Relaxed structures from a DFT study of these cases:
- dichlorobis(cyclopentadienyl)hafnium adsorbed on a full inhibitor layer of acetic acid (bound by AcOH + OH* → C2H3O2* + H2O; 3.4 per nm²) on amorphous SiO2 with 4.1 OH per nm²
- the reaction [C2H3O2]* + HfCp2Cl2 → Cl* + [C2H3O2]Hf(C5H5)2Cl (HfCp2Cl2 = dichlorobis(cyclopentadienyl)hafnium) at a full inhibitor layer of acetic acid (bound by AcOH + OH* → C2H3O2* + H2O; 3.4 per nm²) on amorphous SiO2 with 4.1 OH per nm²
- the reaction O-H* + HfCp2Cl2 → O-Hf(C5H5)2Cl* + HCl (HfCp2Cl2 = dichlorobis(cyclopentadienyl)hafnium) at a full inhibitor layer of acetic acid (bound by AcOH + OH* → C2H3O2* + H2O; 3.4 per nm²) on amorphous SiO2 with 4.1 OH per nm²
- the reaction O-H* + HfCp2Cl2 → O-Hf(C5H5)Cl2* + CpH (HfCp2Cl2 = dichlorobis(cyclopentadienyl)hafnium) at a full inhibitor layer of acetic acid (bound by AcOH + OH* → C2H3O2* + H2O; 3.4 per nm²) on amorphous SiO2 with 4.1 OH per nm²
- dichlorobis(cyclopentadienyl)hafnium adsorbed on a full inhibitor layer of acetic acid (bound by AcOH + OH* → C2H3O2* + H2O; 3.4 per nm²), less one molecule per cell, on amorphous SiO2 with 4.1 OH per nm²
- the reaction O-H* + HfCp2Cl2 → O-Hf(C5H5)2Cl* + HCl (HfCp2Cl2 = dichlorobis(cyclopentadienyl)hafnium) at a full inhibitor layer of acetic acid (bound by AcOH + OH* → C2H3O2* + H2O; 3.4 per nm²), less one molecule per cell, on amorphous SiO2 with 4.1 OH per nm²
- the reaction O-H* + HfCp2Cl2 → O-Hf(C5H5)Cl2* + CpH (HfCp2Cl2 = dichlorobis(cyclopentadienyl)hafnium) at a full inhibitor layer of acetic acid (bound by AcOH + OH* → C2H3O2* + H2O; 3.4 per nm²), less one molecule per cell, on amorphous SiO2 with 4.1 OH per nm²
- the reaction [C2H3O2]* + HfCp2Cl2 → Cl* + [C2H3O2]Hf(C5H5)2Cl (HfCp2Cl2 = dichlorobis(cyclopentadienyl)hafnium) at a full inhibitor layer of acetic acid (bound by AcOH + OH* → C2H3O2* + H2O; 3.4 per nm²), less one molecule per cell, on amorphous SiO2 with 4.1 OH per nm²

They can include metastable forms and reference structures, such as a clean host or a free molecule. Learned potentials proposed many of the starting structures, and made any amorphous part.

A slab (C18Cl2H30HfO64Si29), relaxed in r2SCAN+rVV10 with the first 34 atoms held:
144
Lattice="12.0481 0 0 -0.1842 12.0409 0 0 0 30" pbc="T T F"
H 6.495 8.504 6
H 1.397 2.37 6.221
H 5.891 4.253 6.189
H 11.44 11.547 6.235
O 0.269 11.591 6.618
O 0.771 2.226 6.933
O 8.161 3.645 7.092
H 10.633 4.226 7.212
Si 6.606 3.958 7.436
Si 6.571 8.685 7.449
Si 0.771 0.764 7.654
O 7.192 10.182 7.744
H 2.94 4.14 7.884
Si 9.444 3.98 8.027
O 5.941 2.668 8.148
O 7.549 7.546 8.092
O 5.076 8.57 8.086
O 2.237 0.405 8.21
O 6.488 5.182 8.481
O 9.145 0.083 8.704
O 11.695 0.874 8.784
O 9.067 5.368 8.81
O 3.884 10.753 8.875
O 9.703 2.679 8.951
Si 7.654 6.183 8.968
Si 7.948 10.878 9.001
Si 3.326 0.06 9.346
Si 10.2 1.178 9.301
Si 4.285 9.267 9.312
O 8.806 9.659 9.647
O 2.968 8.441 9.835
O 6.863 11.426 10.101
O 5.329 9.28 10.562
O 2.308 11.819 10.685
Si 3.01 4.293 9.331
O 3.005 5.89 9.456
O 4.469 1.163 9.662
Si 5.359 2.514 9.654
O 4.38 3.743 9.991
O 1.802 3.591 10.158
O 7.3 6.481 10.501
Si 2.846 7.017 10.571
O 6.571 2.619 10.728
O 10.35 1.108 10.913
Si 9.181 9.508 11.232
O 1.401 6.768 11.279
O 11.761 3.243 11.606
O 4.138 7.018 11.568
O 10.618 10.123 11.58
Si 1.329 3.305 11.685
O 9.033 7.98 11.722
Si 7.089 11.499 11.711
O 9.056 3.172 11.786
Si 7.696 7.083 11.933
Si 4.997 8.369 11.905
Si 10.463 2.352 11.965
Si 7.607 2.452 11.955
Si 2.007 0.289 12.132
O 7.939 0.873 12.066
O 8.114 10.34 12.104
O 2.017 1.922 12.224
O 0.304 11.89 12.404
O 6.43 7.934 12.513
O 1.743 4.57 12.647
Si 1.176 6.098 12.75
O 5.839 11.34 12.733
O 8.054 5.886 12.937
O 4.026 9.225 12.864
Si 11.364 10.715 12.889
O 2.751 11.574 13.23
O 6.979 2.854 13.388
O 11.716 6.013 13.379
O 0.204 9.452 13.381
O 10.703 1.869 13.487
O 1.887 7.217 13.699
Si 3.376 10.245 13.927
O 10.354 11.374 14.005
Si 1.106 8.514 14.343
Si 5.873 11.414 14.371
Si 8.452 5.762 14.488
Si 10.193 0.83 14.622
H 1.614 0.959 14.791
Si 7.219 2.037 14.776
O 8.966 4.261 14.753
O 6.074 0.893 14.858
O 8.623 1.219 14.87
Si 11.256 6.489 14.875
O 9.671 6.785 14.858
O 2.307 9.461 14.857
O 7.18 10.534 14.873
O 4.54 10.72 14.933
O 7.092 6.285 15.267
O 0.028 7.814 15.331
H 9.188 4.068 15.686
H 8.635 8.675 15.707
C 1.858 1.175 15.817
O 6.904 3.035 16.012
O 11.665 5.349 15.985
O 10.885 1.008 16.079
H 0.943 3.19 16.123
C 7.469 10.399 16.194
H 9.551 10.04 16.298
C 8.618 9.484 16.432
C 1.496 2.351 16.516
H 2.768 11.393 16.494
H 4.833 6.422 16.57
C 6.94 6.352 16.609
H 5.608 8.005 16.568
C 2.56 0.331 16.706
H 10.153 2.288 16.852
Cl 0.131 10.233 16.882
C 5.936 3.055 16.987
O 5.105 3.916 16.982
C 5.655 7 16.994
O 6.846 10.982 17.048
C 11.829 5.555 17.341
O 7.788 5.936 17.363
H 8.581 9.1 17.449
Hf 0.209 0.485 17.538
Cl 9.61 3.32 17.52
H 6.072 1.006 17.567
H 11.26 7.588 17.611
H 9.913 6.443 17.666
C 1.953 2.227 17.843
O 0.575 4.887 17.938
C 2.6 0.968 17.965
C 6.101 1.997 18.024
C 10.953 6.598 17.956
H 5.564 7.041 18.075
H 7.086 2.111 18.481
H 1.83 2.974 18.61
H 9.328 0.891 18.686
H 5.323 2.096 18.776
H 3.063 0.567 18.853
H 11.052 6.547 19.037
H 10.083 10.46 18.964
C 10.286 0.629 19.103
C 10.59 11.364 19.259
C 11.288 1.531 19.557
H 11.227 2.607 19.572
C -0.159 11.44 19.824
C 0.326 0.757 20.033
H 0.488 10.602 20.034
H 1.236 1.149 20.457

A slab (C18Cl2H30HfO64Si29), relaxed in r2SCAN+rVV10 with the first 34 atoms held:
144
Lattice="12.0481 0 0 -0.1842 12.0409 0 0 0 30" pbc="T T F"
H 6.495 8.504 6
H 1.397 2.37 6.221
H 5.891 4.253 6.189
H 11.44 11.547 6.236
O 0.269 11.591 6.618
O 0.771 2.226 6.933
O 8.161 3.645 7.092
H 10.633 4.226 7.212
Si 6.606 3.958 7.436
Si 6.571 8.685 7.449
Si 0.771 0.764 7.654
O 7.192 10.182 7.744
H 2.94 4.14 7.884
Si 9.444 3.98 8.027
O 5.941 2.668 8.148
O 7.549 7.546 8.092
O 5.076 8.57 8.086
O 2.237 0.405 8.21
O 6.488 5.182 8.481
O 9.145 0.083 8.704
O 11.695 0.874 8.784
O 9.067 5.368 8.81
O 3.884 10.753 8.875
O 9.703 2.679 8.951
Si 7.654 6.183 8.968
Si 7.948 10.878 9.001
Si 3.326 0.06 9.346
Si 10.2 1.178 9.301
Si 4.285 9.267 9.312
O 8.806 9.659 9.647
O 2.968 8.441 9.835
O 6.863 11.426 10.101
O 5.329 9.28 10.562
O 2.308 11.819 10.685
Si 3.014 4.302 9.329
O 3.024 5.898 9.46
O 4.472 1.162 9.66
Si 5.359 2.514 9.659
O 4.379 3.743 9.99
O 1.797 3.612 10.149
O 7.314 6.454 10.522
Si 2.854 7.022 10.577
O 6.547 2.621 10.768
O 10.35 1.11 10.906
Si 9.19 9.476 11.218
O 1.417 6.777 11.293
O 10.663 10.043 11.483
O 11.75 3.285 11.577
O 4.136 7.034 11.584
Si 1.321 3.329 11.675
O 9.013 7.96 11.741
Si 7.11 11.49 11.71
O 9.05 3.185 11.763
Si 10.465 2.375 11.927
Si 4.977 8.398 11.92
Si 7.615 2.449 11.97
Si 7.669 7.074 11.964
Si 2.005 0.31 12.126
O 7.948 0.871 12.066
O 8.16 10.349 12.093
O 1.995 1.94 12.202
O 0.308 11.87 12.348
O 6.413 7.956 12.522
O 1.751 4.58 12.644
O 5.871 11.312 12.743
Si 1.218 6.115 12.772
Si 11.397 10.66 12.781
O 3.998 9.256 12.875
O 7.964 5.917 13.049
O 2.757 11.62 13.226
O 0.25 9.416 13.298
O 10.717 1.849 13.423
O 7.068 2.829 13.448
O 11.76 6.093 13.394
O 1.951 7.238 13.708
Si 3.365 10.301 13.939
O 10.336 11.288 13.856
Si 1.151 8.531 14.307
Si 5.906 11.367 14.384
Si 10.261 0.742 14.5
Si 8.525 5.801 14.553
Si 7.339 1.963 14.807
O 9.127 4.315 14.782
O 9.709 6.893 14.79
O 6.177 0.84 14.889
O 8.728 1.132 14.884
H 5.322 4.468 14.862
Si 11.282 6.575 14.883
O 2.268 9.543 14.874
O 7.215 10.485 14.865
O 4.538 10.747 14.936
H 4.647 2.861 15.096
O 0.07 7.905 15.349
C 4.939 3.775 15.614
O 7.271 6.22 15.557
H 9.435 4.176 15.689
H 9.045 8.893 15.661
O 11.123 0.818 15.852
Cl 2.359 1.369 15.926
O 7.152 2.891 16.134
H 4.069 4.202 16.105
O 1.725 5.136 16.056
O 11.554 5.49 16.073
C 7.422 10.187 16.178
H 9.504 10.447 16.323
C 8.783 9.63 16.418
C 6.012 3.496 16.62
C 0.755 5.469 16.675
H 11.811 9.877 16.768
C 7.523 6.242 16.904
O 6.584 10.387 17.018
Hf 0.457 0.884 17.207
O 8.567 5.822 17.34
H 2.319 10.539 17.272
H 5.457 6.44 17.353
H 8.848 9.209 17.419
H 6.39 7.925 17.509
H 8.417 0.568 17.632
C 0.111 10.496 17.583
C 6.411 6.846 17.686
O 5.975 3.797 17.778
C 1.46 10.833 17.856
H 0.747 7.073 18.008
C 0.72 5.979 18.074
H 6.917 1.042 18.376
Cl 0.024 2.853 18.4
C 7.968 0.825 18.603
H 1.591 5.634 18.624
H 11.844 5.701 18.573
H 10.266 11.079 18.643
C 11.345 11.118 18.565
H 6.558 6.646 18.742
H 8.727 2.964 18.781
C 1.478 11.662 19.004
C 8.659 1.987 19.235
H 2.541 0.071 19.442
C 0.145 11.831 19.444
H 7.521 10.78 19.48
C 7.93 11.771 19.61
H 0.001 0.391 20.278
C 9.136 1.608 20.438
C 8.794 0.208 20.672
H 9.678 2.235 21.133
H 8.861 11.697 21.569

A slab (C13Cl2H24HfO64Si29), relaxed in r2SCAN+rVV10 with the first 34 atoms held:
133
Lattice="12.0481 0 0 -0.1842 12.0409 0 0 0 30" pbc="T T F"
H 6.495 8.504 6
H 1.397 2.37 6.221
H 5.891 4.253 6.189
H 11.44 11.547 6.235
O 0.269 11.591 6.618
O 0.771 2.226 6.933
O 8.161 3.645 7.092
H 10.633 4.226 7.212
Si 6.606 3.958 7.436
Si 6.571 8.685 7.449
Si 0.771 0.764 7.654
O 7.192 10.182 7.744
H 2.94 4.14 7.884
Si 9.444 3.98 8.027
O 5.941 2.668 8.148
O 7.549 7.546 8.092
O 5.076 8.57 8.086
O 2.237 0.405 8.21
O 6.488 5.182 8.481
O 9.145 0.083 8.704
O 11.695 0.874 8.784
O 9.067 5.368 8.81
O 3.884 10.753 8.875
O 9.703 2.679 8.951
Si 7.654 6.183 8.968
Si 7.948 10.878 9.001
Si 3.326 0.06 9.346
Si 10.2 1.178 9.301
Si 4.285 9.267 9.312
O 8.806 9.659 9.647
O 2.968 8.441 9.835
O 6.863 11.426 10.101
O 5.329 9.28 10.562
O 2.308 11.819 10.685
Si 3.01 4.301 9.33
O 3.022 5.897 9.461
O 4.472 1.162 9.661
Si 5.358 2.515 9.659
O 4.375 3.742 9.99
O 1.794 3.616 10.154
O 7.31 6.454 10.522
Si 2.857 7.022 10.576
O 6.543 2.631 10.77
O 10.346 1.104 10.906
Si 9.196 9.474 11.215
O 1.42 6.786 11.294
O 10.68 10.02 11.469
O 11.746 3.277 11.582
O 4.139 7.034 11.584
Si 1.315 3.326 11.679
O 9.01 7.96 11.738
Si 7.112 11.486 11.711
O 9.05 3.182 11.759
Si 10.46 2.368 11.928
Si 4.978 8.399 11.919
Si 7.61 2.456 11.974
Si 7.666 7.076 11.962
Si 2.007 0.307 12.129
O 7.93 0.875 12.068
O 8.179 10.36 12.09
O 1.993 1.937 12.202
O 0.312 11.858 12.349
O 6.412 7.961 12.522
O 1.737 4.581 12.651
O 5.877 11.282 12.745
Si 1.208 6.119 12.764
Si 11.406 10.64 12.771
O 3.99 9.255 12.87
O 7.957 5.919 13.048
O 2.757 11.626 13.241
O 0.263 9.402 13.296
O 10.708 1.833 13.422
O 11.745 6.113 13.371
O 7.078 2.847 13.454
O 1.949 7.215 13.727
O 10.328 11.262 13.83
Si 3.369 10.298 13.939
Si 1.156 8.52 14.317
Si 5.908 11.371 14.386
Si 10.238 0.71 14.477
Si 8.523 5.833 14.553
O 6.148 0.858 14.846
Si 7.332 1.957 14.803
O 9.118 4.349 14.801
O 9.709 6.928 14.763
O 8.706 1.097 14.855
H 5.372 4.478 14.863
Si 11.278 6.583 14.869
O 2.275 9.535 14.876
O 7.211 10.486 14.887
O 4.543 10.738 14.942
H 4.67 2.899 15.192
O 0.068 7.904 15.358
O 7.269 6.271 15.548
C 5.004 3.827 15.659
H 9.459 4.209 15.694
O 11.088 0.762 15.837
Cl 2.151 1.839 15.845
H 8.889 8.818 15.825
O 11.56 5.449 16
O 7.186 2.864 16.147
H 4.165 4.298 16.164
C 7.502 10.401 16.218
H 9.61 10.36 16.215
C 8.787 9.688 16.471
C 6.109 3.567 16.634
O 1.631 5.298 16.739
H -0.048 9.992 16.78
C 7.528 6.418 16.884
C 0.497 5.59 16.977
H 2.476 10.886 17.032
O 6.778 10.872 17.056
Hf 0.4 1.04 17.172
O 8.59 6.081 17.346
H 6.263 8.073 17.276
H 5.474 6.504 17.404
H 8.857 9.41 17.519
C 6.395 7.044 17.619
C 0.324 10.644 17.557
C 1.653 11.109 17.692
O 6.141 3.955 17.766
H 11.865 7.23 18.086
C -0.044 6.155 18.245
Cl 11.577 2.85 18.391
H 11.027 5.735 18.473
C 11.606 11.193 18.618
H 6.597 7.028 18.685
H 10.548 11.05 18.782
C 1.71 11.941 18.837
H 0.661 6.003 19.056
H 2.768 0.431 19.186
C 0.421 11.986 19.412
H 0.316 0.513 20.281

A slab (C18Cl2H30HfO64Si29), relaxed in r2SCAN+rVV10 with the first 34 atoms held:
144
Lattice="12.0481 0 0 -0.1842 12.0409 0 0 0 30" pbc="T T F"
H 6.495 8.504 6
H 1.397 2.37 6.221
H 5.891 4.253 6.189
H 11.44 11.547 6.236
O 0.269 11.591 6.618
O 0.771 2.226 6.933
O 8.161 3.645 7.092
H 10.633 4.226 7.212
Si 6.606 3.958 7.436
Si 6.571 8.685 7.449
Si 0.771 0.764 7.654
O 7.192 10.182 7.744
H 2.94 4.14 7.884
Si 9.444 3.98 8.027
O 5.941 2.668 8.148
O 7.549 7.546 8.092
O 5.076 8.57 8.086
O 2.237 0.405 8.21
O 6.488 5.182 8.481
O 9.145 0.083 8.704
O 11.695 0.874 8.784
O 9.067 5.368 8.81
O 3.884 10.753 8.875
O 9.703 2.679 8.951
Si 7.654 6.183 8.968
Si 7.948 10.878 9.001
Si 3.326 0.06 9.346
Si 10.2 1.178 9.301
Si 4.285 9.267 9.312
O 8.806 9.659 9.647
O 2.968 8.441 9.835
O 6.863 11.426 10.101
O 5.329 9.28 10.562
O 2.308 11.819 10.685
Si 2.998 4.298 9.329
O 3.008 5.893 9.461
O 4.47 1.163 9.661
Si 5.351 2.521 9.656
O 4.362 3.743 9.987
O 1.784 3.603 10.15
O 7.323 6.456 10.524
Si 2.861 7.023 10.573
O 6.529 2.658 10.766
O 10.327 1.089 10.904
Si 9.204 9.486 11.217
O 1.42 6.803 11.286
O 10.688 10.017 11.49
O 11.722 3.262 11.559
O 4.144 7.03 11.579
Si 1.288 3.31 11.668
O 9.018 7.974 11.742
Si 7.102 11.483 11.712
O 9.033 3.169 11.755
Si 10.44 2.352 11.928
Si 4.98 8.397 11.919
Si 7.584 2.467 11.974
Si 7.685 7.079 11.964
Si 2.005 0.292 12.133
O 7.882 0.886 12.058
O 8.197 10.383 12.094
O 1.968 1.926 12.211
O 0.319 11.825 12.344
O 6.421 7.96 12.512
O 1.685 4.576 12.64
Si 1.172 6.121 12.737
O 5.874 11.244 12.747
Si 11.424 10.613 12.798
O 3.99 9.235 12.884
O 8.002 5.941 13.052
O 11.686 6.159 13.293
O 0.259 9.359 13.32
O 2.742 11.605 13.257
O 10.726 1.797 13.405
O 7.036 2.856 13.454
O 1.921 7.164 13.751
O 10.393 11.241 13.896
Si 3.351 10.269 13.96
H 3.971 3.185 14.362
Si 1.134 8.476 14.355
Si 5.89 11.363 14.388
Si 10.244 0.695 14.482
O 9.252 4.155 14.499
Si 8.563 5.609 14.526
O 8.671 1.016 14.73
O 6.104 0.865 14.804
Si 7.327 1.913 14.756
Si 11.296 6.492 14.851
O 2.272 9.482 14.892
O 7.165 10.466 14.929
H 2.315 2.952 14.999
O 9.707 6.71 14.95
H 6.239 8.037 15.008
O 4.528 10.729 14.952
H 5.082 6.707 15.124
C 3.38 2.903 15.231
H 9.5 3.772 15.366
O 0.037 7.825 15.373
H 3.606 1.87 15.504
O 7.397 5.654 15.644
H 9.26 9.325 15.578
C 5.724 7.371 15.704
O 11.022 0.824 15.89
Cl 11.954 4.941 16.005
O 7.203 2.76 16.151
C 7.634 10.578 16.213
C 3.695 3.797 16.399
O 4.601 4.608 16.391
C 6.736 6.553 16.434
H 5.14 7.958 16.409
H 10.633 1.475 16.491
C 8.772 9.654 16.49
O 9.285 2.992 16.942
H 2.631 6.386 16.87
H 8.378 8.78 17.019
O 7.144 11.344 17
C 8.077 2.988 17.138
H 9.48 10.147 17.154
O 2.894 3.595 17.432
O 6.988 6.617 17.604
H 0.426 2.419 17.727
C 2.6 6.477 17.946
H 6.793 4.15 18.321
C 7.419 3.262 18.435
H 0.423 6.643 18.378
H 4.749 6.303 18.501
H 6.749 2.44 18.688
C 1.437 6.581 18.741
C 0.547 2.705 18.76
C 3.722 6.434 18.804
H 11.287 4.492 18.943
H 8.159 3.418 19.214
Hf 2.401 4.348 19.239
C -0.044 3.821 19.389
H 2.053 1.237 19.487
C 1.412 2.082 19.684
C 3.251 6.539 20.134
C 1.844 6.625 20.101
Cl 4.359 3.575 20.404
C 0.437 3.869 20.727
C 1.33 2.795 20.906
H 3.866 6.511 21.02
H 1.194 6.728 20.955
H 0.155 4.59 21.478
H 1.892 2.578 21.8

A slab (C6ClH17O62Si29), relaxed in r2SCAN+rVV10 with the first 34 atoms held:
115
Lattice="12.0481 0 0 -0.1842 12.0409 0 0 0 30" pbc="T T F"
H 6.495 8.504 6
H 1.397 2.37 6.221
H 5.891 4.253 6.189
H 11.44 11.547 6.235
O 0.269 11.591 6.618
O 0.771 2.226 6.933
O 8.161 3.645 7.092
H 10.633 4.226 7.212
Si 6.606 3.958 7.436
Si 6.571 8.685 7.449
Si 0.771 0.764 7.654
O 7.192 10.182 7.744
H 2.94 4.14 7.884
Si 9.444 3.98 8.027
O 5.941 2.668 8.148
O 7.549 7.546 8.092
O 5.076 8.57 8.086
O 2.237 0.405 8.21
O 6.488 5.182 8.481
O 9.145 0.083 8.704
O 11.695 0.874 8.784
O 9.067 5.368 8.81
O 3.884 10.753 8.875
O 9.703 2.679 8.951
Si 7.654 6.183 8.968
Si 7.948 10.878 9.001
Si 3.326 0.06 9.346
Si 10.2 1.178 9.301
Si 4.285 9.267 9.312
O 8.806 9.659 9.647
O 2.968 8.441 9.835
O 6.863 11.426 10.101
O 5.329 9.28 10.562
O 2.308 11.819 10.685
Si 2.998 4.299 9.329
O 3.005 5.894 9.468
O 4.471 1.164 9.661
Si 5.351 2.521 9.656
O 4.365 3.746 9.987
O 1.786 3.602 10.15
O 7.318 6.458 10.524
Si 2.854 7.025 10.579
O 6.532 2.66 10.764
O 10.331 1.093 10.904
Si 9.205 9.482 11.215
O 1.415 6.801 11.297
O 10.691 10.009 11.478
O 11.73 3.269 11.566
O 4.139 7.035 11.584
Si 1.297 3.313 11.672
O 9.011 7.972 11.744
Si 7.105 11.481 11.712
O 9.039 3.173 11.757
Si 10.449 2.356 11.928
Si 4.974 8.405 11.92
Si 7.592 2.465 11.966
Si 7.674 7.082 11.966
Si 2.004 0.294 12.132
O 7.888 0.884 12.056
O 8.201 10.382 12.093
O 1.974 1.928 12.21
O 0.316 11.831 12.334
O 6.409 7.958 12.523
O 1.709 4.576 12.641
O 5.881 11.242 12.749
Si 1.182 6.117 12.753
Si 11.431 10.609 12.784
O 3.985 9.244 12.882
O 7.979 5.936 13.053
O 11.708 6.125 13.337
O 0.278 9.362 13.295
O 2.741 11.61 13.255
O 10.726 1.801 13.406
O 7.045 2.851 13.45
O 1.932 7.171 13.754
O 10.391 11.233 13.876
H 5.618 4.791 14.041
Si 3.35 10.279 13.962
H 5.152 6.465 14.295
Si 1.14 8.485 14.349
Si 5.894 11.358 14.39
Si 10.26 0.685 14.476
Si 8.552 5.663 14.537
O 9.201 4.189 14.553
O 8.687 1.014 14.736
Si 7.342 1.902 14.748
O 6.114 0.863 14.801
C 5.217 5.488 14.778
Si 11.301 6.505 14.883
O 9.712 6.745 14.924
O 2.27 9.495 14.891
O 7.154 10.454 14.945
O 4.528 10.735 14.952
H 4.227 5.176 15.099
H 9.478 3.817 15.415
O 0.037 7.853 15.364
O 7.427 5.887 15.695
H 9.454 9.579 15.732
O 11.065 0.779 15.867
C 6.116 5.59 15.967
O 7.214 2.781 16.131
Cl 11.894 5.01 16.126
C 7.633 10.555 16.225
H 8.238 8.537 16.443
H 10.769 1.467 16.474
C 8.681 9.534 16.5
O 9.29 2.924 16.962
O 7.224 11.386 16.993
O 5.773 5.48 17.108
C 8.089 2.867 17.155
H 9.108 9.695 17.485
C 7.425 2.918 18.478
H 6.72 3.751 18.478
H 6.85 2 18.615
H 8.163 3.031 19.266

A molecule (C12ClH13HfO2), relaxed in r2SCAN+rVV10:
29
C12ClH13HfO2
C -0.756 -0.978 -3.675
C -0.822 -0.218 -2.378
O -0.116 -0.775 -1.412
O -1.462 0.805 -2.228
H 0.28 -1.036 -4.013
H -1.369 -0.493 -4.428
H -1.092 -2.004 -3.517
Hf 0.399 -0.362 0.49
C 2.705 0.649 0.335
C 1.994 1.121 -0.782
C 0.932 1.939 -0.321
C 1.008 1.987 1.088
C 2.084 1.167 1.501
H 3.541 -0.03 0.316
H 2.189 0.862 -1.811
H 0.182 2.409 -0.939
H 0.348 2.539 1.737
H 2.394 0.981 2.519
C -0.843 -1.342 2.441
C -0.95 0.06 2.537
C -1.721 0.516 1.432
C -2.095 -0.612 0.672
C -1.537 -1.757 1.279
H -0.288 -1.984 3.107
H -0.524 0.675 3.315
H -1.982 1.538 1.209
H -2.655 -0.579 -0.249
H -1.596 -2.769 0.909
Cl 1.751 -2.309 0.866

A molecule (C12ClH13HfO2), relaxed in r2SCAN+rVV10:
29
C12ClH13HfO2
C -0.615 -1.082 -3.578
C -0.325 -0.745 -2.154
O 0.372 -1.528 -1.436
O -0.754 0.315 -1.618
H 0.326 -1.204 -4.117
H -1.219 -0.311 -4.047
H -1.13 -2.043 -3.621
Hf 0.279 -0.255 0.368
C 2.624 0.664 0.287
C 1.942 1.232 -0.803
C 0.934 2.093 -0.292
C 0.997 2.047 1.111
C 2.02 1.138 1.478
H 3.414 -0.065 0.232
H 2.137 1.036 -1.846
H 0.221 2.648 -0.881
H 0.361 2.596 1.787
H 2.303 0.859 2.481
C -0.955 -1.142 2.387
C -1.15 0.251 2.37
C -1.91 0.575 1.216
C -2.21 -0.635 0.548
C -1.602 -1.692 1.252
H -0.378 -1.694 3.11
H -0.78 0.946 3.107
H -2.215 1.563 0.905
H -2.76 -0.717 -0.375
H -1.594 -2.732 0.966
Cl 1.665 -2.117 1.162
